Relaxed structures: Pnma PbCl2(001) on R-3m KLuS2(0001)

3 cells of PbCl2(001) on 8 of KLuS2(0001), with [100] along [1-210]; the film is strained by +3.8% and +0.3% in the plane and −1.3% along its normal. The learned potential PET-MAD placed the film on the substrate, for up to three pairs of terminations. DFT then relaxed up to 6 Å on each side of the interface, with the rest of the substrate held and the rest of the film rigid, and the same atoms of each slab alone.

The interface (48 Cl, 24 K, 24 Lu, 24 Pb and 48 S atoms), relaxed in r2SCAN+rVV10:
168
Lattice="-7.8564 0 0 0 -13.6076 0 0 0 53.76" pbc="T T F"
K -5.912 -10.219 7.326
K -0.019 -6.817 7.326
K -1.984 -3.416 7.326
K -3.948 -0.014 7.326
S -3.927 -11.338 9.197
S -0.006 -11.341 9.215
S -5.891 -7.936 9.197
S -1.97 -7.939 9.215
S -7.855 -4.534 9.197
S -3.934 -4.538 9.215
S -5.898 -1.136 9.215
S -1.963 -1.132 9.197
Lu -5.913 -12.484 10.678
Lu -1.952 -12.468 10.653
Lu -3.916 -9.066 10.653
Lu -0.021 -9.082 10.678
Lu -5.88 -5.664 10.653
Lu -1.985 -5.68 10.678
Lu -7.844 -2.262 10.653
Lu -3.949 -2.278 10.678
S -3.921 -13.602 12.129
S -5.885 -10.2 12.129
S -1.973 -10.21 12.133
S -7.849 -6.799 12.129
S -3.937 -6.808 12.133
S -5.902 -3.407 12.133
S -1.957 -3.397 12.129
S -0.009 -0.005 12.133
K -3.928 -11.34 14.259
K 0 -11.34 14.259
K -5.892 -7.938 14.259
K -1.964 -7.938 14.259
K -3.928 -4.536 14.259
K 0 -4.536 14.259
K -5.892 -1.134 14.259
K -1.964 -1.134 14.259
S -5.892 -12.474 16.434
S -1.964 -12.474 16.434
S -3.928 -9.072 16.434
S 0 -9.072 16.434
S -5.892 -5.67 16.434
S -1.964 -5.67 16.434
S -3.928 -2.268 16.434
S 0 -2.268 16.434
Lu -5.892 -10.206 17.886
Lu -1.964 -10.206 17.886
Lu -3.928 -6.804 17.886
Lu 0 -6.804 17.886
Lu -5.892 -3.402 17.886
Lu -1.964 -3.402 17.886
Lu -3.928 0 17.886
Lu 0 0 17.886
S -3.928 -11.34 19.337
S 0 -11.34 19.337
S -5.892 -7.938 19.337
S -1.964 -7.938 19.337
S -3.928 -4.536 19.337
S 0 -4.536 19.337
S -5.892 -1.134 19.337
S -1.964 -1.134 19.337
K -5.892 -12.474 21.512
K -1.964 -12.474 21.512
K -3.928 -9.072 21.512
K 0 -9.072 21.512
K -5.892 -5.67 21.512
K -1.964 -5.67 21.512
K -3.928 -2.268 21.512
K 0 -2.268 21.512
S -3.917 -13.605 23.655
S -0.008 -13.554 23.731
S -5.89 -10.178 23.664
S -1.941 -10.187 23.672
S -3.944 -6.841 23.724
S -0.003 -6.826 23.687
S -5.891 -3.39 23.651
S -1.984 -3.394 23.673
Lu -3.927 -11.324 24.969
Lu -7.815 -11.276 25.135
Lu -7.846 -4.533 25.12
Lu -5.88 -1.151 25.104
Lu -1.978 -1.189 25.141
Lu -5.913 -7.894 25.192
Lu -1.971 -7.915 25.168
Lu -3.969 -4.529 25.176
S -1.986 -5.648 26.507
S -7.83 -2.237 26.518
S -5.804 -12.418 26.621
S -1.931 -12.446 26.562
S -0.024 -9.049 26.551
S -5.911 -5.66 26.574
S -3.966 -2.227 26.583
S -3.929 -9.215 26.703
Pb -3.549 -11.472 28.337
K -1.873 -3.353 28.525
K -0.133 -6.68 28.577
K -6.208 -0.993 28.884
K -6.767 -10.261 29.005
Cl -1.921 -9.664 30.087
Cl -2.633 -1.014 30.23
Cl -2.322 -5.632 30.5
Cl -7.697 -12.499 30.694
Cl -7.463 -3.437 30.681
Pb -4.071 -8.001 31.017
Cl -7.262 -7.797 31.19
Pb -4.381 -3.186 31.167
Cl -5.186 -10.329 31.995
Cl -5.46 -1.046 32.336
Cl -5.227 -5.565 32.413
Pb -0.839 -0.878 32.38
Pb -0.36 -5.514 32.536
Pb -0.444 -10.351 32.573
Cl -2.417 -12.329 33.103
Cl -2.601 -7.978 33.229
Cl -2.671 -3.233 33.239
Cl -6.499 -12.317 34.648
Cl -6.441 -7.899 34.693
Cl -6.461 -3.372 34.709
Pb -4.464 -10.141 35.274
Pb -4.464 -5.605 35.274
Pb -4.464 -1.069 35.274
Cl -1.252 -10.124 35.451
Cl -1.252 -5.588 35.451
Cl -1.252 -1.052 35.451
Cl -3.492 -12.409 36.756
Cl -3.492 -7.873 36.756
Cl -3.492 -3.337 36.756
Pb -0.287 -12.4 36.94
Pb -0.287 -7.864 36.94
Pb -0.287 -3.328 36.94
Cl -6.159 -10.131 37.54
Cl -6.159 -5.595 37.54
Cl -6.159 -1.059 37.54
Cl -2.23 -10.133 39.141
Cl -2.23 -5.598 39.141
Cl -2.23 -1.062 39.141
Pb -4.217 -12.404 39.737
Pb -4.217 -7.868 39.737
Pb -4.217 -3.332 39.737
Cl -7.414 -12.416 39.925
Cl -7.414 -7.88 39.925
Cl -7.414 -3.345 39.925
Cl -5.19 -10.127 41.231
Cl -5.19 -5.591 41.231
Cl -5.19 -1.055 41.231
Pb -0.55 -10.14 41.407
Pb -0.55 -5.604 41.407
Pb -0.55 -1.069 41.407
Cl -2.515 -12.403 41.987
Cl -2.515 -7.867 41.987
Cl -2.515 -3.332 41.987
Cl -6.627 -12.404 43.582
Cl -6.627 -7.868 43.582
Cl -6.627 -3.332 43.582
Pb -4.502 -10.137 44.393
Cl -1.462 -10.134 44.396
Pb -4.502 -5.601 44.393
Cl -1.462 -5.598 44.396
Pb -4.502 -1.066 44.393
Cl -1.462 -1.063 44.396
Pb -0.334 -12.404 45.754
Pb -0.334 -7.868 45.754
Pb -0.334 -3.332 45.754
Cl -3.66 -12.404 45.868
Cl -3.66 -7.868 45.868
Cl -3.66 -3.332 45.868
Cl -6.45 -10.134 46.494
Cl -6.45 -5.598 46.494
Cl -6.45 -1.062 46.494

The strained slab of Pnma PbCl2(001) alone (48 Cl and 24 Pb atoms), relaxed in r2SCAN+rVV10:
72
Lattice="-7.8564 0 0 0 -13.6076 0 0 0 30.24" pbc="T T F"
Cl -2.584 -10.08 6.97
Cl -2.585 -5.544 6.97
Cl -2.584 -1.009 6.975
Cl -7.666 -12.348 7.586
Cl -7.666 -7.814 7.586
Cl -7.665 -3.277 7.588
Pb -4.32 -12.346 7.708
Pb -4.321 -7.81 7.708
Pb -4.319 -3.273 7.708
Cl -5.461 -10.08 9.057
Pb -0.634 -10.077 9.075
Cl -5.457 -5.543 9.058
Pb -0.633 -5.544 9.074
Cl -5.457 -1.009 9.058
Pb -0.632 -1.006 9.075
Cl -2.766 -12.35 9.884
Cl -2.77 -7.814 9.885
Cl -2.767 -3.278 9.883
Cl -6.546 -12.35 11.463
Cl -6.546 -7.817 11.464
Cl -6.549 -3.28 11.462
Pb -4.569 -10.096 12.05
Pb -4.569 -5.56 12.05
Pb -4.569 -1.024 12.05
Cl -1.357 -10.079 12.227
Cl -1.357 -5.543 12.227
Cl -1.357 -1.007 12.227
Cl -3.597 -12.364 13.532
Cl -3.597 -7.828 13.532
Cl -3.597 -3.292 13.532
Pb -0.392 -12.355 13.716
Pb -0.392 -7.819 13.716
Pb -0.392 -3.283 13.716
Cl -6.264 -10.086 14.316
Cl -6.264 -5.55 14.316
Cl -6.264 -1.014 14.316
Cl -2.335 -10.088 15.917
Cl -2.335 -5.553 15.917
Cl -2.335 -1.017 15.917
Pb -4.322 -12.359 16.513
Pb -4.322 -7.823 16.513
Pb -4.322 -3.287 16.513
Cl -7.519 -12.371 16.701
Cl -7.519 -7.835 16.701
Cl -7.519 -3.299 16.701
Cl -5.295 -10.082 18.007
Cl -5.295 -5.546 18.007
Cl -5.295 -1.01 18.007
Pb -0.655 -10.095 18.183
Pb -0.655 -5.559 18.183
Pb -0.655 -1.023 18.183
Cl -2.62 -12.358 18.763
Cl -2.62 -7.822 18.763
Cl -2.62 -3.287 18.763
Cl -6.732 -12.359 20.358
Cl -6.732 -7.823 20.358
Cl -6.732 -3.287 20.358
Pb -4.607 -10.092 21.169
Cl -1.567 -10.089 21.172
Pb -4.607 -5.556 21.169
Cl -1.567 -5.553 21.172
Pb -4.607 -1.02 21.169
Cl -1.567 -1.017 21.172
Pb -0.438 -12.359 22.529
Pb -0.438 -7.823 22.529
Pb -0.438 -3.287 22.529
Cl -3.765 -12.359 22.644
Cl -3.765 -7.823 22.644
Cl -3.765 -3.287 22.644
Cl -6.555 -10.089 23.27
Cl -6.555 -5.553 23.27
Cl -6.555 -1.017 23.27
